Relaxed surfaces of WB2 (P63/mmc)

Miller indices refer to the conventional cell with roughly a = 3.0 Å, c = 14.0 Å. A slab's termination, or an adsorbate's site, needn't be the most stable one. Unless it was free, the lattice is the bulk crystal's, which may come from another functional.

A (10-12) slab (32 B and 16 W atoms), relaxed in r2SCAN:
48
Lattice="3.0096 0 0 0 14.9115 0 0 0 24.2026" pbc="T T F"
B 0 2.599 7.566
W 1.505 4.293 7.653
B 1.505 1.978 7.803
B 0 13.321 8.102
B 0 9.9 8.346
W 1.505 11.615 8.32
B 1.505 6.421 8.351
B 0 5.653 8.62
W 0 0.587 8.794
B 1.505 13.749 8.868
B 1.505 9.428 8.972
W 0 7.752 9.484
W 0 3.52 9.846
B 1.505 1.771 10.085
B 1.505 12.488 10.367
B 0 5.612 10.615
W 0 10.705 10.63
B 1.505 8.95 10.813
B 0 1.442 10.885
B 1.505 4.721 11.165
W 1.505 14.567 11.18
B 0 12.787 11.41
B 0 8.609 11.648
W 1.505 6.82 11.898
W 1.505 2.625 12.305
B 0 0.835 12.554
B 0 11.569 12.792
B 1.505 4.724 13.038
W 1.505 9.789 13.023
B 0 8.002 13.318
B 1.505 0.494 13.39
B 0 3.833 13.587
W 0 13.651 13.572
B 1.505 11.868 13.836
B 1.505 7.673 14.118
W 0 5.925 14.356
W 0 1.693 14.718
B 1.505 0.017 15.231
B 1.505 10.607 15.335
W 0 8.858 15.409
B 0 3.792 15.583
B 1.505 3.023 15.852
W 1.505 12.741 15.882
B 0 14.456 15.856
B 0 11.035 16.101
B 1.505 7.467 16.4
W 1.505 5.152 16.549
B 0 6.845 16.637

A (10-12) slab with H2O added as an adsorbate (64 B, 2 H, 1 O and 32 W atoms), relaxed in r2SCAN with the first 48 atoms held:
99
Lattice="6.0193 0 0 0 14.9115 0 0 0 24.2026" pbc="T T F"
B 0 2.599 6.316
B 3.01 2.599 6.316
W 1.505 4.293 6.403
W 4.514 4.293 6.403
B 1.505 1.978 6.553
B 4.514 1.978 6.553
B 0 13.321 6.852
B 3.01 13.321 6.852
B 1.505 6.421 7.101
B 4.514 6.421 7.101
B 0 9.9 7.096
B 3.01 9.9 7.096
W 1.505 11.615 7.07
W 4.514 11.615 7.07
B 0 5.653 7.37
B 3.01 5.653 7.37
W 0 0.587 7.544
W 3.01 0.587 7.544
B 1.505 13.749 7.618
B 4.514 13.749 7.618
B 1.505 9.428 7.722
B 4.514 9.428 7.722
W 0 7.752 8.234
W 3.01 7.752 8.234
W 0 3.52 8.596
W 3.01 3.52 8.596
B 1.505 1.771 8.835
B 4.514 1.771 8.835
B 1.505 12.488 9.117
B 4.514 12.488 9.117
B 0 5.612 9.365
B 3.01 5.612 9.365
W 0 10.705 9.38
W 3.01 10.705 9.38
B 0 1.442 9.635
B 3.01 1.442 9.635
B 1.505 8.95 9.563
B 4.514 8.95 9.563
B 1.505 4.721 9.915
B 4.514 4.721 9.915
W 1.505 14.567 9.93
W 4.514 14.567 9.93
B 0 12.787 10.16
B 3.01 12.787 10.16
B 0 8.609 10.398
B 3.01 8.609 10.398
W 1.505 6.82 10.648
W 4.514 6.82 10.648
W 1.505 2.625 11.058
W 4.515 2.625 11.055
B 0 0.833 11.304
B 3.01 0.834 11.304
B 0.001 11.569 11.545
B 3.009 11.569 11.545
B 1.505 4.724 11.791
B 4.515 4.724 11.786
W 1.505 9.79 11.771
W 4.515 9.783 11.783
B 1.505 0.494 12.14
B 4.514 0.492 12.139
B 3.012 7.999 12.061
B 6.017 7.998 12.061
B 3.013 3.835 12.34
B 6.016 3.835 12.34
W -0.001 13.648 12.325
W 3.01 13.648 12.325
B 1.505 11.869 12.587
B 4.514 11.868 12.587
B 1.505 7.68 12.874
B 4.515 7.665 12.858
W 3.013 5.927 13.113
W 6.017 5.927 13.114
W 3.012 1.693 13.465
W 6.016 1.693 13.466
B 1.505 0.017 13.983
B 4.514 0.016 13.98
B 1.505 10.592 14.089
B 4.514 10.612 14.083
W 3.028 8.859 14.15
W 6.001 8.859 14.15
B 0.005 3.796 14.332
B 3.005 3.797 14.329
B 1.505 3.019 14.62
B 4.514 3.02 14.563
W 1.505 12.736 14.632
W 4.514 12.745 14.634
B 0 14.455 14.609
B 3.009 14.455 14.609
B 1.505 7.276 14.793
B 3.012 11.036 14.846
B 6.017 11.036 14.846
W 4.514 5.165 15.301
B 4.514 7.529 15.29
W 1.505 5.105 15.358
B 3.022 6.84 15.36
B 6.006 6.84 15.36
O 1.495 5.167 17.645
H 0.738 5.731 17.853
H 2.278 5.685 17.87

A (10-12) slab with NH3 added as an adsorbate (64 B, 3 H, 1 N and 32 W atoms), relaxed in r2SCAN with the first 48 atoms held:
100
Lattice="6.0193 0 0 0 14.9115 0 0 0 24.2026" pbc="T T F"
B 0 2.599 6.316
B 3.01 2.599 6.316
W 1.505 4.293 6.403
W 4.514 4.293 6.403
B 1.505 1.978 6.553
B 4.514 1.978 6.553
B 0 13.321 6.852
B 3.01 13.321 6.852
B 1.505 6.421 7.101
B 4.514 6.421 7.101
B 0 9.9 7.096
B 3.01 9.9 7.096
W 1.505 11.615 7.07
W 4.514 11.615 7.07
B 0 5.653 7.37
B 3.01 5.653 7.37
W 0 0.587 7.544
W 3.01 0.587 7.544
B 1.505 13.749 7.618
B 4.514 13.749 7.618
B 1.505 9.428 7.722
B 4.514 9.428 7.722
W 0 7.752 8.234
W 3.01 7.752 8.234
W 0 3.52 8.596
W 3.01 3.52 8.596
B 1.505 1.771 8.835
B 4.514 1.771 8.835
B 1.505 12.488 9.117
B 4.514 12.488 9.117
B 0 5.612 9.365
B 3.01 5.612 9.365
W 0 10.705 9.38
W 3.01 10.705 9.38
B 0 1.442 9.635
B 3.01 1.442 9.635
B 1.505 8.95 9.563
B 4.514 8.95 9.563
B 1.505 4.721 9.915
B 4.514 4.721 9.915
W 1.505 14.567 9.93
W 4.514 14.567 9.93
B 0 12.787 10.16
B 3.01 12.787 10.16
B 0 8.609 10.398
B 3.01 8.609 10.398
W 1.505 6.82 10.648
W 4.514 6.82 10.648
W 1.505 2.621 11.053
W 4.515 2.622 11.061
B 0.001 0.834 11.303
B 3.009 0.835 11.304
B 0.001 11.569 11.544
B 3.008 11.569 11.544
B 1.505 4.729 11.784
B 4.514 4.725 11.783
W 1.505 9.789 11.773
W 4.514 9.784 11.782
B 1.505 0.492 12.14
B 4.514 0.495 12.14
B 3.012 7.998 12.062
B 6.017 7.998 12.062
B 3.012 3.837 12.343
B 6.017 3.837 12.343
W 3.013 13.648 12.324
W 6.016 13.648 12.324
B 1.505 11.87 12.59
B 4.514 11.867 12.587
B 1.505 7.678 12.876
B 4.514 7.655 12.865
W 3.013 5.922 13.109
W 6.016 5.922 13.11
W 3.012 1.694 13.468
W 6.017 1.694 13.469
B 1.505 0.007 13.967
B 4.514 0.012 13.973
W 3.024 8.865 14.144
W 6.004 8.865 14.144
B 1.505 10.594 14.096
B 4.514 10.614 14.077
B 3.027 3.815 14.291
B 6.001 3.815 14.29
B 1.505 3.041 14.464
W 1.505 12.739 14.634
W 4.514 12.743 14.634
B 3.01 14.457 14.609
B 6.019 14.457 14.608
B 4.514 3.022 14.697
B 1.504 7.299 14.825
B 3.011 11.035 14.848
B 6.018 11.035 14.848
B 4.514 7.476 15.158
W 4.514 5.143 15.319
W 1.504 5.115 15.374
B 0 6.823 15.374
B 3.008 6.822 15.374
H 0.679 3.215 17.214
H 2.327 3.219 17.22
N 1.502 3.813 17.228
H 1.497 4.334 18.098

A (10-12) slab (64 B and 32 W atoms), relaxed in r2SCAN with the first 48 atoms held:
96
Lattice="6.0193 0 0 0 14.9115 0 0 0 24.2026" pbc="T T F"
B 0 2.599 6.316
B 3.01 2.599 6.316
W 1.505 4.293 6.403
W 4.514 4.293 6.403
B 1.505 1.978 6.553
B 4.514 1.978 6.553
B 0 13.321 6.852
B 3.01 13.321 6.852
B 1.505 6.421 7.101
B 4.514 6.421 7.101
B 0 9.9 7.096
B 3.01 9.9 7.096
W 1.505 11.615 7.07
W 4.514 11.615 7.07
B 0 5.653 7.37
B 3.01 5.653 7.37
W 0 0.587 7.544
W 3.01 0.587 7.544
B 1.505 13.749 7.618
B 4.514 13.749 7.618
B 1.505 9.428 7.722
B 4.514 9.428 7.722
W 0 7.752 8.234
W 3.01 7.752 8.234
W 0 3.52 8.596
W 3.01 3.52 8.596
B 1.505 1.771 8.835
B 4.514 1.771 8.835
B 1.505 12.488 9.117
B 4.514 12.488 9.117
B 0 5.612 9.365
B 3.01 5.612 9.365
W 0 10.705 9.38
W 3.01 10.705 9.38
B 0 1.442 9.635
B 3.01 1.442 9.635
B 1.505 8.95 9.563
B 4.514 8.95 9.563
B 1.505 4.721 9.915
B 4.514 4.721 9.915
W 1.505 14.567 9.93
W 4.514 14.567 9.93
B 0 12.787 10.16
B 3.01 12.787 10.16
B 0 8.609 10.398
B 3.01 8.609 10.398
W 1.505 6.82 10.648
W 4.514 6.82 10.648
W 1.505 2.625 11.057
W 4.514 2.624 11.055
B 0 0.833 11.304
B 3.009 0.833 11.304
B 0 11.569 11.543
B 3.009 11.569 11.543
B 1.505 4.724 11.789
B 4.515 4.724 11.789
W 1.505 9.789 11.772
W 4.515 9.785 11.779
B 1.505 0.493 12.14
B 4.514 0.493 12.139
B 3.012 7.999 12.064
B 6.018 7.999 12.064
B 3.013 3.834 12.337
B 6.016 3.834 12.337
W 0 13.648 12.326
W 3.01 13.648 12.326
B 1.505 11.868 12.586
B 4.514 11.868 12.586
B 1.505 7.679 12.876
B 4.515 7.664 12.861
W 3.012 5.924 13.111
W 6.017 5.924 13.111
W 3.011 1.693 13.467
W 6.017 1.693 13.467
B 1.505 0.019 13.984
B 4.515 0.019 13.982
B 1.505 10.598 14.086
B 4.515 10.615 14.082
W 3.027 8.861 14.152
W 6.002 8.861 14.152
B 0 3.786 14.348
B 3.01 3.786 14.348
B 1.505 3.022 14.606
B 4.515 3.019 14.585
W 1.505 12.741 14.632
W 4.515 12.746 14.633
B 0 14.458 14.609
B 3.01 14.458 14.609
B 3.012 11.038 14.844
B 6.018 11.038 14.844
B 1.505 7.335 14.876
W 1.505 5.13 15.305
W 4.515 5.167 15.308
B 4.515 7.526 15.269
B 3.017 6.847 15.382
B 6.013 6.847 15.382
